Relaxed structures from a DFT study of Sn on C's site in SiC (P63mc)

They can include metastable forms and reference structures, such as a clean host or a free molecule. Learned potentials proposed many of the starting structures, and made any amorphous part.

A periodic cell (C47Si48Sn), relaxed in r2SCAN:
96
Lattice="0 0 10.0772 9.2335 5.3309 0 0 10.6619 0" pbc="T T T"
Si 4.615 2.665 0.007
Si 0 5.332 0.006
Si 3.078 5.331 0.002
Si 4.617 7.996 0.006
Si 6.155 10.663 0.002
Sn 9.231 5.33 1.845
C 4.606 2.66 1.892
C 1.589 2.756 1.888
C -0.001 5.341 1.892
C 3.077 5.329 1.878
C 6.048 5.332 1.888
C 1.594 7.902 1.888
C 4.625 7.991 1.892
C 7.638 8.092 1.888
C 3.182 10.66 1.888
C 6.154 10.663 1.878
C 7.641 13.236 1.888
Si 3.074 1.775 2.53
Si 4.555 4.432 2.516
Si 1.558 4.496 2.516
Si 3.115 7.06 2.516
Si 6.154 7.107 2.53
Si 4.673 9.763 2.516
Si 7.671 9.831 2.516
Si 6.116 12.392 2.516
Si 9.232 12.439 2.53
Si 7.379 4.262 2.644
Si 9.228 7.467 2.644
Si 1.847 9.591 2.644
C 3.067 1.771 4.425
C 4.597 4.434 4.411
C 1.54 4.463 4.412
C -0.001 7.119 4.424
C 3.094 7.095 4.411
C 6.164 7.102 4.424
C 4.635 9.765 4.411
C 7.691 9.794 4.411
C 6.138 12.427 4.411
C 7.635 4.409 4.495
C 9.232 7.175 4.496
C 1.596 9.739 4.496
Si 0 0 5.005
Si 4.609 2.661 5.042
Si 0 5.34 5.041
Si 3.078 5.331 5.049
Si 4.624 7.992 5.041
Si 6.155 10.662 5.049
Si 1.55 2.699 5.063
Si 6.12 5.325 5.062
Si 1.562 7.969 5.063
Si 7.682 8.03 5.063
Si 3.112 10.655 5.063
Si 7.671 13.3 5.062
C 0 0 6.913
C 1.552 2.692 6.926
C 4.617 2.666 6.929
C 0 5.33 6.929
C 3.078 5.33 6.933
C 6.125 5.329 6.925
C 1.556 7.971 6.925
C 4.616 7.997 6.929
C 7.681 8.024 6.925
C 3.107 10.66 6.925
C 6.155 10.662 6.933
C 7.678 13.302 6.925
Si 1.581 0.913 7.497
Si 7.653 6.244 7.496
Si 0.001 8.837 7.496
Si 0.001 3.557 7.559
Si 3.088 3.56 7.568
Si 6.154 3.553 7.559
Si 1.54 6.207 7.567
Si 4.607 6.226 7.567
Si 3.081 8.884 7.559
Si 6.146 8.892 7.567
Si 7.695 11.538 7.567
Si 4.628 11.556 7.568
C 1.597 0.922 9.358
C 7.638 6.254 9.357
C 0.002 8.819 9.357
C 0.001 3.555 9.455
C 3.087 3.56 9.455
C 6.156 3.555 9.455
C 1.541 6.209 9.455
C 4.608 6.225 9.455
C 3.079 8.885 9.454
C 6.148 8.892 9.454
C 7.695 11.541 9.454
C 4.627 11.556 9.455
Si 0 0 9.652
Si 1.544 2.675 10.07
Si 6.145 5.331 10.07
Si 1.545 7.987 10.07
Si 7.689 8.007 10.07
Si 3.089 10.662 10.07
Si 7.689 13.318 10.07

A periodic cell (C47Si48Sn, charge +2), relaxed in r2SCAN:
96
Lattice="0 0 10.0772 9.2335 5.3309 0 0 10.6619 0" pbc="T T T"
Si 1.543 2.704 0.014
Si 4.608 2.66 0.016
Si -0.001 5.339 0.016
Si 3.077 5.33 0.012
Si 6.12 5.314 0.016
Si 1.571 7.973 0.015
Si 4.623 7.992 0.016
Si 7.69 8.036 0.015
Si 3.113 10.646 0.014
Si 6.155 10.662 0.012
Si 7.662 13.305 0.016
Sn 9.227 5.327 1.622
C 4.607 2.66 1.9
C 1.594 2.761 1.899
C 3.076 5.328 1.888
C 6.038 5.332 1.901
C 1.595 7.894 1.9
C 4.622 7.991 1.899
C 7.633 8.097 1.9
C 3.189 10.661 1.899
C 6.153 10.662 1.888
C 9.232 10.669 1.899
C 7.637 13.226 1.901
Si 3.082 1.78 2.537
Si 4.548 4.428 2.529
Si 1.557 4.502 2.528
Si 3.12 7.056 2.529
Si 6.144 7.111 2.537
Si 4.678 9.759 2.528
Si 7.67 9.836 2.529
Si 6.11 12.387 2.529
Si 9.23 12.428 2.537
Si 7.386 4.265 2.597
Si 9.228 7.457 2.59
Si 1.838 9.595 2.59
C 3.072 1.774 4.427
C 4.6 4.434 4.422
C 1.538 4.457 4.421
C 3.089 7.098 4.422
C 6.157 7.105 4.429
C 4.629 9.765 4.422
C 7.691 9.788 4.422
C 6.14 12.429 4.422
C 9.231 12.442 4.429
C 7.665 4.426 4.467
C 9.231 7.136 4.462
C 1.562 9.757 4.463
Si 1.557 2.692 5.047
Si 4.613 2.663 5.05
Si 6.12 5.333 5.049
Si 9.232 5.33 5.008
Si 1.551 7.965 5.048
Si 4.618 7.994 5.049
Si 7.674 8.022 5.048
Si 3.11 10.664 5.047
Si 9.232 10.663 5.049
Si 7.679 13.296 5.049
Si 3.077 5.33 5.055
Si 6.154 10.661 5.055
C 1.549 2.693 6.928
C 4.617 2.665 6.936
C 0 5.328 6.936
C 3.077 5.33 6.938
C 6.125 5.325 6.931
C 1.556 7.974 6.929
C 4.614 7.997 6.936
C 7.684 8.022 6.929
C 3.107 10.656 6.928
C 6.155 10.661 6.937
C 7.674 13.304 6.931
C -0.001 -0.001 7.049
Si 1.646 0.95 7.502
Si 7.59 6.279 7.503
Si 0 8.763 7.503
Si 6.146 3.548 7.571
Si 0 3.564 7.57
Si 3.095 3.568 7.572
Si 1.542 6.196 7.573
Si 4.595 6.228 7.573
Si 3.087 8.879 7.57
Si 6.138 8.899 7.572
Si 7.691 11.527 7.573
Si 4.638 11.557 7.572
Si 0.004 0.002 9.15
C 1.578 0.911 9.436
C 7.662 6.238 9.442
C 0 8.847 9.443
C 0.001 3.558 9.463
C 3.084 3.558 9.459
C 6.152 3.551 9.464
C 1.54 6.213 9.458
C 4.612 6.222 9.458
C 3.082 8.883 9.463
C 6.151 8.888 9.458
C 7.695 11.544 9.458
C 4.623 11.553 9.459

A periodic cell (C47Si48Sn, charge +2, atomic moments summing to 1.3 μB), relaxed in r2SCAN:
96
Lattice="0 0 10.0772 9.2335 5.3309 0 0 10.6619 0" pbc="T T T"
Si 4.613 2.664 0.006
Si 0 5.338 0.004
Si 4.623 7.993 0.003
Sn 9.198 5.317 1.769
C 4.608 2.661 1.893
C 1.598 2.754 1.885
C -0.001 5.339 1.893
C 3.067 5.344 1.877
C 6.043 5.33 1.891
C 1.561 7.946 1.886
C 4.623 7.992 1.892
C 7.661 8.044 1.885
C 6.153 10.644 1.877
C 3.172 10.669 1.885
C 7.634 13.223 1.891
Si 3.089 1.786 2.539
Si 4.548 4.434 2.526
Si 1.557 4.508 2.525
Si 3.116 7.073 2.527
Si 6.145 7.098 2.54
Si 4.678 9.755 2.525
Si 7.682 9.823 2.527
Si 6.112 12.38 2.526
Si 9.217 12.433 2.541
Si 0.034 2.167 2.647
Si 7.351 14.898 2.647
Si 1.89 9.603 2.652
C 3.072 1.775 4.426
C 4.596 4.436 4.417
C 1.538 4.458 4.414
C 3.085 7.101 4.415
C 6.158 7.101 4.427
C 4.627 9.765 4.414
C 7.691 9.784 4.415
C 6.139 12.425 4.417
C 9.228 12.444 4.428
C 0.003 1.819 4.471
C 7.644 4.412 4.49
C 1.575 9.756 4.472
Si 4.614 2.664 5.048
Si 9.222 5.327 5.024
Si 4.619 7.994 5.048
Si 9.232 10.665 5.048
Si 1.563 2.696 5.062
Si 3.075 5.332 5.053
Si 6.115 5.328 5.066
Si 1.548 7.963 5.06
Si 7.671 8.022 5.059
Si 3.116 10.669 5.062
Si 6.154 10.659 5.053
Si 7.671 13.293 5.066
C 1.55 2.692 6.926
C 4.618 2.666 6.932
C 0 5.33 6.931
C 3.077 5.333 6.934
C 6.128 5.328 6.933
C 1.552 7.98 6.927
C 4.616 7.997 6.931
C 7.687 8.017 6.927
C 3.105 10.659 6.925
C 6.157 10.659 6.934
C 7.678 13.304 6.934
C 0.001 0.001 6.95
Si 1.602 0.925 7.49
Si 7.639 6.25 7.495
Si 9.232 14.152 7.495
Si 0.002 3.562 7.558
Si 3.093 3.566 7.566
Si 6.15 3.55 7.564
Si 1.54 6.206 7.565
Si 4.603 6.227 7.568
Si 3.086 8.883 7.558
Si 6.145 8.892 7.565
Si 7.694 11.533 7.568
Si 4.634 11.558 7.566
C 1.603 0.926 9.38
C 7.648 6.247 9.397
C 0 8.83 9.397
Si 0.017 0.009 9.474
C 0.004 3.559 9.454
C 3.089 3.564 9.454
C 6.154 3.553 9.458
C 1.54 6.217 9.455
C 4.611 6.225 9.455
C 3.084 8.886 9.454
C 6.154 8.887 9.454
C 7.696 11.541 9.455
C 4.629 11.555 9.455
Si 1.549 2.696 10.065
Si 3.078 5.336 10.073
Si 6.128 5.319 10.075
Si 1.56 7.986 10.063
Si 7.695 8.021 10.063
Si 3.107 10.656 10.063
Si 6.158 10.659 10.073
Si 7.67 13.308 10.076

A periodic cell (C47Si48Sn, charge +4), relaxed in r2SCAN:
96
Lattice="0 0 10.0772 9.2335 5.3309 0 0 10.6619 0" pbc="T T T"
Si 4.609 2.661 0.015
Si 0.002 5.344 0.013
Si 3.076 5.342 0.005
Si 6.108 5.303 0.019
Si 4.629 7.992 0.011
Si 6.161 10.653 0.005
Si 7.648 13.299 0.021
Sn 9.085 5.276 1.391
C 1.594 2.734 1.886
C 4.606 2.66 1.901
C 6.03 5.325 1.908
C 3.047 5.357 1.887
C 1.51 8.008 1.892
C 4.615 7.991 1.899
C 7.687 7.974 1.892
C 6.148 10.619 1.887
C 3.141 10.678 1.886
C 9.227 10.665 1.9
C 7.62 13.21 1.909
Si 3.097 1.793 2.546
Si 4.537 4.434 2.544
Si 1.545 4.506 2.535
Si 3.107 7.092 2.547
Si 4.668 9.745 2.536
Si 7.694 9.804 2.547
Si 6.105 12.369 2.543
Si 0.069 2.106 2.638
Si 6.132 7.085 2.554
Si 1.852 9.657 2.647
Si 9.198 12.426 2.554
Si 7.363 14.899 2.64
C 3.079 1.779 4.428
C 4.597 4.438 4.431
C 1.537 4.456 4.418
C 3.078 7.11 4.427
C 6.152 7.101 4.436
C 4.625 9.765 4.418
C 7.695 9.773 4.427
C 6.141 12.423 4.431
C 9.224 12.439 4.436
C 0.011 1.792 4.456
C 1.554 9.775 4.456
C 7.663 15.084 4.485
Si 9.222 5.326 5.018
Si 1.576 2.7 5.052
Si 4.618 2.666 5.059
Si 0 5.329 5.059
Si 3.073 5.334 5.06
Si 6.114 5.333 5.065
Si 1.537 7.962 5.055
Si 4.615 7.997 5.059
Si 7.666 8.012 5.054
Si 3.124 10.679 5.052
Si 6.155 10.655 5.06
Si 7.674 13.288 5.066
C 1.557 2.71 6.917
C 4.621 2.668 6.942
C 0.003 5.331 6.94
C 3.079 5.341 6.94
C 6.128 5.324 6.948
C 1.556 7.985 6.936
C 4.619 7.998 6.939
C 7.694 8.015 6.937
C 3.124 10.655 6.916
C 6.164 10.656 6.939
C 7.674 13.304 6.947
C 0.013 10.668 7.037
Si 1.696 0.98 7.475
Si 7.59 6.275 7.493
Si 9.229 14.092 7.494
Si 0.009 3.571 7.567
Si 3.105 3.581 7.572
Si 1.544 6.201 7.574
Si 4.595 6.233 7.577
Si 3.097 8.884 7.566
Si 6.143 8.897 7.574
Si 7.695 11.522 7.578
Si 4.653 11.56 7.572
Si 6.144 14.208 7.581
Si 0.06 10.692 9.021
C 1.609 0.93 9.384
C 0.01 3.563 9.46
C 3.089 3.57 9.461
C 1.538 6.231 9.465
C 4.617 6.226 9.463
C 7.703 6.215 9.489
C 0 8.889 9.481
C 3.091 8.889 9.459
C 6.164 8.878 9.463
C 7.699 11.545 9.463
C 4.633 11.552 9.461
C 6.152 14.212 9.47
Si 1.554 2.708 10.065
Si 1.575 7.994 10.072
Si 7.71 8.033 10.074
Si 3.117 10.654 10.062

A periodic cell (C47Si48Sn, charge +4, atomic moments summing to 1.3 μB), relaxed in r2SCAN:
96
Lattice="0 0 10.0772 9.2335 5.3309 0 0 10.6619 0" pbc="T T T"
Si 1.539 2.709 -0.001
Si 4.607 2.659 0.012
Si 0 5.343 0.014
Si 3.077 5.332 0.005
Si 6.117 5.308 0.001
Si 1.576 7.976 0
Si 4.626 7.991 0.014
Si 7.697 8.041 0.001
Si 3.116 10.64 -0.001
Si 6.156 10.661 0.005
Si 7.656 13.306 0
Sn 9.217 5.336 1.421
C 1.575 2.717 1.896
C 4.61 2.663 1.9
C 3.073 5.335 1.887
C 6.09 5.339 1.897
C 1.56 7.94 1.896
C 4.619 7.994 1.901
C 7.654 8.045 1.897
C 3.139 10.668 1.895
C 6.154 10.657 1.887
C 9.232 10.666 1.901
C 7.668 13.269 1.897
Si 4.558 4.427 2.539
Si 1.552 4.499 2.537
Si 3.115 7.07 2.537
Si 4.67 9.757 2.537
Si 7.679 9.827 2.538
Si 6.112 12.396 2.538
Si 3.088 1.784 2.552
Si 7.384 4.265 2.649
Si 6.138 7.116 2.552
Si 9.232 7.454 2.641
Si 1.833 9.603 2.635
Si 9.23 12.421 2.551
C 3.076 1.777 4.434
C 4.605 4.438 4.423
C 1.538 4.452 4.422
C 3.084 7.104 4.422
C 6.154 7.108 4.434
C 4.624 9.769 4.422
C 7.694 9.781 4.423
C 6.146 12.431 4.423
C 9.232 12.438 4.434
C 7.673 4.431 4.469
C 9.232 7.127 4.466
C 1.554 9.764 4.463
Si 0 0 5.024
Si 1.568 2.694 5.057
Si 4.618 2.666 5.057
Si 0 5.328 5.058
Si 3.076 5.333 5.058
Si 6.114 5.343 5.059
Si 1.547 7.958 5.057
Si 4.614 7.998 5.057
Si 7.665 8.023 5.059
Si 3.117 10.673 5.056
Si 6.156 10.659 5.058
Si 7.684 13.285 5.059
C 1.55 2.699 6.932
C 4.619 2.666 6.938
C 0 5.33 6.939
C 3.078 5.332 6.938
C 6.125 5.324 6.935
C 1.56 7.973 6.934
C 4.616 7.997 6.939
C 7.685 8.025 6.936
C 3.112 10.654 6.931
C 6.157 10.661 6.938
C 7.673 13.303 6.934
C 0.001 0 7.042
Si 1.669 0.963 7.491
Si 7.576 6.288 7.492
Si 0 8.742 7.492
Si 6.144 3.546 7.571
Si 0.002 3.569 7.571
Si 3.101 3.573 7.573
Si 1.544 6.192 7.574
Si 4.592 6.23 7.575
Si 3.092 8.878 7.57
Si 6.135 8.901 7.575
Si 7.691 11.523 7.575
Si 4.645 11.56 7.573
Si 0.01 10.663 9.027
C 1.567 0.904 9.446
C 0.002 3.563 9.462
C 3.083 3.558 9.461
C 6.15 3.55 9.462
C 1.54 6.217 9.462
C 4.615 6.222 9.462
C 7.683 6.226 9.463
C 0 8.864 9.454
C 3.086 8.881 9.461
C 6.154 8.886 9.462
C 7.696 11.547 9.463
C 4.623 11.552 9.461

A periodic cell (C47Si48Sn, charge +1, atomic moments summing to 0.7 μB), relaxed in r2SCAN:
96
Lattice="0 0 10.0772 9.2335 5.3309 0 0 10.6619 0" pbc="T T T"
Si 4.616 2.665 0.004
Si 0 5.334 0.002
Si 4.62 7.995 0.001
Sn 9.2 5.322 1.822
C 4.608 2.661 1.891
C 1.595 2.752 1.886
C 0 5.341 1.891
C 3.068 5.345 1.876
C 6.051 5.33 1.887
C 1.56 7.954 1.885
C 4.625 7.993 1.891
C 7.667 8.04 1.886
C 6.154 10.645 1.876
C 3.168 10.669 1.885
C 7.637 13.229 1.887
Si 3.085 1.786 2.537
Si 4.553 4.437 2.52
Si 1.557 4.504 2.521
Si 3.113 7.078 2.522
Si 6.151 7.097 2.537
Si 4.674 9.757 2.521
Si 7.684 9.818 2.523
Si 6.116 12.384 2.52
Si 9.219 12.438 2.537
Si 0.039 2.149 2.675
Si 1.877 9.614 2.674
Si 7.364 14.905 2.662
C 3.07 1.774 4.426
C 4.595 4.436 4.412
C 1.539 4.462 4.412
C 3.088 7.101 4.411
C 6.162 7.101 4.426
C 4.63 9.765 4.411
C 7.692 9.788 4.412
C 6.137 12.424 4.412
C 9.228 12.448 4.426
C 0.004 1.839 4.498
C 7.632 4.406 4.502
C 1.589 9.749 4.491
Si 4.612 2.663 5.045
Si 9.222 5.329 5.017
Si 4.622 7.993 5.045
Si 9.232 10.669 5.046
Si 1.56 2.701 5.071
Si 3.076 5.332 5.051
Si 6.115 5.325 5.069
Si 1.553 7.964 5.064
Si 7.675 8.027 5.066
Si 3.117 10.665 5.069
Si 6.154 10.66 5.051
Si 7.668 13.295 5.069
C 0 -0.001 6.915
C 1.553 2.694 6.927
C 4.618 2.666 6.93
C -0.001 5.33 6.93
C 3.077 5.333 6.933
C 6.124 5.328 6.927
C 1.555 7.975 6.922
C 4.616 7.997 6.929
C 7.684 8.021 6.925
C 3.107 10.66 6.925
C 6.155 10.66 6.933
C 7.676 13.3 6.927
Si 1.585 0.916 7.492
Si 7.65 6.243 7.492
Si 9.231 14.164 7.49
Si 0.002 3.558 7.557
Si 3.091 3.563 7.567
Si 6.153 3.552 7.56
Si 1.539 6.209 7.565
Si 4.606 6.226 7.567
Si 3.082 8.884 7.556
Si 6.147 8.89 7.566
Si 7.694 11.536 7.567
Si 4.63 11.557 7.566
C 1.602 0.925 9.352
C 7.64 6.251 9.356
C 0 8.817 9.352
C 0.004 3.556 9.453
C 3.088 3.563 9.456
C 6.156 3.554 9.455
C 1.54 6.215 9.455
C 4.609 6.225 9.454
C 3.081 8.886 9.452
C 6.153 8.886 9.455
C 7.695 11.539 9.455
C 4.629 11.555 9.455
Si 0.008 10.661 9.611
Si 1.547 2.678 10.061
Si 3.077 5.335 10.073
Si 6.143 5.328 10.065
Si 1.544 7.994 10.055
Si 7.696 8.002 10.058
Si 3.091 10.663 10.057
Si 6.157 10.658 10.072
Si 7.686 13.315 10.065

A periodic cell (C47Si48Sn, charge +3, atomic moments summing to 0.7 μB), relaxed in r2SCAN:
96
Lattice="0 0 10.0772 9.2335 5.3309 0 0 10.6619 0" pbc="T T T"
Si 1.547 2.705 0.002
Si 4.609 2.661 0.015
Si 0 5.34 0.014
Si 3.077 5.335 0.008
Si 6.116 5.309 0.017
Si 1.572 7.981 0.004
Si 4.625 7.991 0.013
Si 7.698 8.034 0.005
Si 3.115 10.649 0
Si 6.157 10.658 0.008
Si 7.657 13.302 0.017
Sn 9.173 5.308 1.525
C 1.595 2.749 1.894
C 4.607 2.66 1.9
C 3.063 5.342 1.887
C 6.037 5.329 1.904
C 1.558 7.945 1.897
C 4.619 7.991 1.899
C 7.658 8.043 1.897
C 6.15 10.641 1.887
C 3.166 10.669 1.893
C 9.23 10.667 1.9
C 7.63 13.219 1.904
Si 3.09 1.787 2.542
Si 4.544 4.431 2.536
Si 1.552 4.505 2.532
Si 3.113 7.074 2.537
Si 6.139 7.099 2.545
Si 4.673 9.752 2.532
Si 7.681 9.821 2.537
Si 6.108 12.378 2.535
Si 9.215 12.426 2.545
Si 0.032 2.122 2.617
Si 1.848 9.624 2.621
Si 7.375 14.912 2.617
C 3.075 1.776 4.428
C 4.598 4.436 4.426
C 1.537 4.456 4.42
C 3.083 7.103 4.424
C 6.154 7.102 4.432
C 4.626 9.765 4.42
C 7.692 9.781 4.424
C 6.14 12.426 4.426
C 9.227 12.44 4.432
C 0.003 1.799 4.46
C 1.557 9.765 4.459
C 7.664 15.085 4.476
Si 9.226 5.328 5.015
Si 1.566 2.695 5.051
Si 4.615 2.664 5.054
Si 3.075 5.331 5.057
Si 6.117 5.332 5.057
Si 1.544 7.962 5.051
Si 4.616 7.995 5.054
Si 7.669 8.018 5.051
Si 3.116 10.671 5.05
Si 6.154 10.658 5.057
Si 9.232 10.661 5.054
Si 7.676 13.291 5.058
C 1.552 2.7 6.924
C 4.619 2.666 6.938
C 0 5.329 6.937
C 3.077 5.334 6.938
C 6.126 5.324 6.938
C 1.556 7.978 6.931
C 4.616 7.997 6.937
C 7.688 8.019 6.932
C 3.113 10.655 6.923
C 6.158 10.659 6.938
C 7.674 13.303 6.938
C 0.005 10.664 7.044
Si 1.665 0.961 7.49
Si 7.589 6.278 7.499
Si 9.232 14.092 7.499
Si 0.004 3.567 7.568
Si 3.1 3.573 7.572
Si 1.542 6.198 7.573
Si 4.594 6.229 7.575
Si 3.091 8.88 7.568
Si 6.139 8.897 7.573
Si 7.692 11.524 7.575
Si 4.644 11.559 7.572
Si 6.145 14.209 7.575
Si 0.025 10.673 9.093
C 1.588 0.917 9.416
C 0.005 3.56 9.461
C 3.086 3.562 9.459
C 6.152 3.551 9.466
C 1.539 6.22 9.461
C 4.614 6.223 9.46
C 7.679 6.229 9.461
C 0.001 8.863 9.456
C 3.085 8.885 9.461
C 6.156 8.883 9.46
C 7.696 11.544 9.461
C 4.627 11.552 9.46

A periodic cell (C47Si48Sn, charge +3, atomic moments summing to 2 μB), relaxed in r2SCAN:
96
Lattice="0 0 10.0772 9.2335 5.3309 0 0 10.6619 0" pbc="T T T"
Si 4.618 2.666 0.002
Si 0.008 5.341 0.001
Si 4.63 7.997 0.001
Sn 0.007 10.665 1.684
C 1.58 2.719 1.888
C 4.618 2.666 1.892
C 0.007 5.34 1.892
C 3.082 5.337 1.875
C 6.102 5.342 1.886
C 1.57 7.941 1.885
C 4.628 7.997 1.891
C 7.662 8.051 1.885
C 3.145 10.67 1.888
C 6.162 10.662 1.875
C 7.677 13.275 1.886
Si 3.094 1.786 2.546
Si 4.567 4.433 2.527
Si 1.562 4.503 2.526
Si 0.006 7.098 2.546
Si 3.126 7.069 2.527
Si 6.15 7.118 2.545
Si 4.681 9.762 2.526
Si 7.685 9.834 2.527
Si 6.122 12.4 2.527
Si 0.004 2.164 2.67
Si 7.365 4.252 2.672
Si 1.875 9.584 2.669
C 3.081 1.779 4.428
C 4.613 4.441 4.412
C 1.546 4.457 4.412
C 0.007 7.114 4.428
C 3.094 7.104 4.413
C 6.164 7.11 4.428
C 4.633 9.772 4.412
C 7.699 9.789 4.413
C 6.152 12.436 4.412
C 0.006 1.819 4.48
C 7.668 4.427 4.479
C 1.578 9.757 4.48
Si 0.008 0.004 5.04
Si 1.575 2.7 5.066
Si 4.623 2.669 5.052
Si 0.007 5.334 5.051
Si 3.084 5.334 5.052
Si 6.121 5.345 5.065
Si 1.559 7.96 5.065
Si 4.623 8.001 5.051
Si 7.673 8.031 5.065
Si 3.125 10.675 5.066
Si 6.162 10.665 5.052
Si 7.69 13.29 5.065
C 1.557 2.696 6.928
C 4.625 2.67 6.932
C 0.008 5.333 6.931
C 3.086 5.334 6.932
C 6.135 5.33 6.927
C 1.564 7.978 6.927
C 4.623 8.001 6.931
C 7.691 8.026 6.927
C 3.114 10.661 6.928
C 6.163 10.666 6.932
C 7.684 13.309 6.927
C 0.007 0.003 6.982
Si 1.623 0.936 7.492
Si 7.627 6.267 7.491
Si 0.008 8.801 7.491
Si 0.008 3.567 7.559
Si 3.101 3.569 7.566
Si 6.156 3.553 7.559
Si 1.549 6.204 7.565
Si 4.607 6.231 7.566
Si 3.094 8.884 7.559
Si 6.148 8.9 7.565
Si 7.701 11.535 7.566
Si 4.642 11.562 7.566
Si 0.007 0.003 9.362
C 1.603 0.925 9.393
C 7.647 6.255 9.391
C 0.008 8.825 9.391
C 0.008 3.563 9.454
C 3.092 3.563 9.457
C 6.16 3.556 9.454
C 1.548 6.216 9.455
C 4.618 6.227 9.455
C 3.09 8.887 9.454
C 6.158 8.894 9.454
C 7.702 11.547 9.456
C 4.632 11.557 9.456
Si 1.548 2.699 10.061
Si 3.086 5.336 10.07
Si 6.136 5.322 10.059
Si 1.571 7.983 10.058
Si 7.699 8.03 10.058
Si 3.112 10.653 10.061
Si 6.163 10.665 10.069
Si 7.677 13.314 10.059

A periodic cell (C47Si48Sn, charge +6), relaxed in r2SCAN:
96
Lattice="0 0 10.0772 9.2335 5.3309 0 0 10.6619 0" pbc="T T T"
Si 4.604 2.658 0.011
Si 0 5.346 0.012
Si 4.63 7.989 0.012
Sn 9.226 5.332 1.186
C 1.55 2.671 1.893
C 4.608 2.661 1.901
C 0 5.34 1.902
C 3.072 5.338 1.884
C 6.149 5.345 1.889
C 1.53 7.982 1.89
C 4.623 7.993 1.902
C 7.676 7.996 1.889
C 3.088 10.67 1.894
C 6.155 10.653 1.885
C 7.7 13.316 1.89
Si 1.545 4.503 2.549
Si 4.672 9.749 2.549
Si 3.088 1.783 2.567
Si 4.565 4.419 2.55
Si 3.125 7.076 2.551
Si 6.141 7.115 2.566
Si 7.69 9.83 2.55
Si 6.109 12.405 2.55
Si 9.232 12.423 2.566
Si 7.346 4.242 2.705
Si 9.232 7.495 2.697
Si 1.868 9.581 2.695
C 3.079 1.778 4.441
C 1.539 4.448 4.426
C 4.609 4.44 4.426
C 3.081 7.105 4.427
C 6.151 7.11 4.441
C 4.621 9.771 4.426
C 7.693 9.778 4.427
C 6.149 12.434 4.426
C 9.232 12.434 4.441
C 7.676 4.432 4.475
C 9.232 7.124 4.475
C 1.551 9.764 4.474
Si 0 0 5.021
Si 1.579 2.696 5.068
Si 4.621 2.668 5.067
Si 0 5.324 5.066
Si 3.076 5.332 5.063
Si 6.106 5.352 5.07
Si 1.544 7.946 5.068
Si 4.61 8 5.066
Si 7.653 8.026 5.069
Si 3.124 10.681 5.068
Si 6.155 10.66 5.063
Si 7.688 13.274 5.07
C 1.55 2.702 6.939
C 4.618 2.666 6.943
C 0 5.329 6.944
C 3.077 5.332 6.941
C 6.12 5.322 6.94
C 1.563 7.971 6.941
C 4.615 7.997 6.943
C 7.685 8.03 6.941
C 3.115 10.653 6.939
C 6.156 10.661 6.941
C 7.668 13.3 6.94
C -0.001 -0.001 7.003
Si 1.683 0.972 7.469
Si 7.557 6.298 7.468
Si -0.001 8.724 7.468
Si 6.138 3.544 7.572
Si 0.002 3.574 7.573
Si 3.104 3.576 7.577
Si 1.544 6.188 7.577
Si 4.586 6.232 7.577
Si 3.096 8.876 7.573
Si 6.131 8.905 7.577
Si 7.69 11.517 7.577
Si 4.649 11.562 7.577
Si 0.004 10.663 8.89
C 1.54 0.889 9.469
C 6.145 3.548 9.46
C 0.001 3.567 9.462
C 3.079 3.555 9.467
C 1.538 6.221 9.465
C 4.619 6.221 9.466
C 7.701 6.216 9.469
C 0 8.89 9.468
C 3.089 8.88 9.462
C 6.156 8.883 9.465
C 4.618 11.551 9.466
C 7.696 11.551 9.466
Si 1.533 2.715 10.068
Si 3.077 5.333 10.076
Si 6.117 5.301 10.063
Si 1.583 7.979 10.064
Si 7.701 8.044 10.063
Si 3.118 10.632 10.068
Si 6.156 10.66 10.076
Si 7.649 13.309 10.064

A periodic cell (C47Si48Sn, charge +5, atomic moments summing to 0.6 μB), relaxed in r2SCAN:
96
Lattice="0 0 10.0772 9.2335 5.3309 0 0 10.6619 0" pbc="T T T"
Si 4.605 2.659 0.013
Si 0.002 5.344 0.012
Si 3.076 5.338 0.002
Si 6.109 5.302 0.001
Si 4.629 7.992 0.011
Si 6.158 10.656 0.002
Si 7.647 13.301 0.003
Sn 9.109 5.281 1.309
C 1.572 2.702 1.889
C 4.607 2.66 1.901
C 3.059 5.347 1.886
C 6.086 5.334 1.9
C 1.519 7.994 1.893
C 4.618 7.992 1.901
C 7.681 7.984 1.891
C 6.152 10.636 1.885
C 3.114 10.674 1.889
C 9.23 10.666 1.901
C 7.657 13.259 1.901
Si 4.551 4.427 2.546
Si 1.546 4.502 2.54
Si 3.115 7.084 2.549
Si 4.668 9.748 2.541
Si 7.691 9.816 2.549
Si 6.107 12.387 2.545
Si 3.092 1.788 2.555
Si 6.135 7.102 2.56
Si 9.216 12.422 2.56
Si 0.032 2.127 2.664
Si 1.853 9.623 2.666
Si 7.36 14.905 2.678
C 3.079 1.778 4.433
C 4.605 4.439 4.428
C 1.538 4.452 4.419
C 3.08 7.109 4.427
C 6.152 7.105 4.438
C 4.624 9.768 4.42
C 7.696 9.775 4.427
C 6.146 12.43 4.427
C 9.229 12.437 4.439
C 0.005 1.792 4.463
C 7.671 4.428 4.483
C 1.553 9.771 4.463
Si 9.23 5.33 5.022
Si 1.578 2.699 5.059
Si 4.619 2.667 5.061
Si 0.001 5.326 5.062
Si 3.075 5.334 5.061
Si 6.11 5.343 5.069
Si 1.541 7.956 5.062
Si 4.613 8 5.062
Si 7.661 8.018 5.062
Si 3.126 10.68 5.058
Si 6.156 10.657 5.06
Si 7.682 13.281 5.07
C 1.555 2.709 6.925
C 4.62 2.667 6.941
C 0.002 5.331 6.941
C 3.079 5.338 6.939
C 6.125 5.323 6.946
C 1.558 7.98 6.94
C 4.618 7.998 6.941
C 7.691 8.021 6.94
C 3.122 10.654 6.924
C 6.162 10.659 6.939
C 7.672 13.303 6.945
C 0.008 0.004 7.022
Si 1.696 0.979 7.474
Si 7.578 6.284 7.482
Si 9.23 14.078 7.483
Si 6.141 3.545 7.577
Si 0.007 3.572 7.569
Si 3.105 3.579 7.574
Si 1.544 6.196 7.576
Si 4.591 6.234 7.577
Si 3.097 8.882 7.569
Si 6.138 8.9 7.575
Si 7.694 11.52 7.577
Si 4.652 11.56 7.574
Si 0.044 10.683 8.961
C 1.583 0.915 9.412
C 6.148 3.549 9.466
C 0.006 3.564 9.461
C 3.084 3.564 9.463
C 1.538 6.227 9.465
C 4.617 6.225 9.464
C 7.704 6.213 9.485
C 3.089 8.885 9.461
C 6.161 8.88 9.464
C 7.698 11.546 9.465
C 4.626 11.551 9.464
C 9.232 14.223 9.481
Si 1.544 2.707 10.065
Si 1.579 7.988 10.07
Si 7.706 8.038 10.069
Si 3.114 10.646 10.064
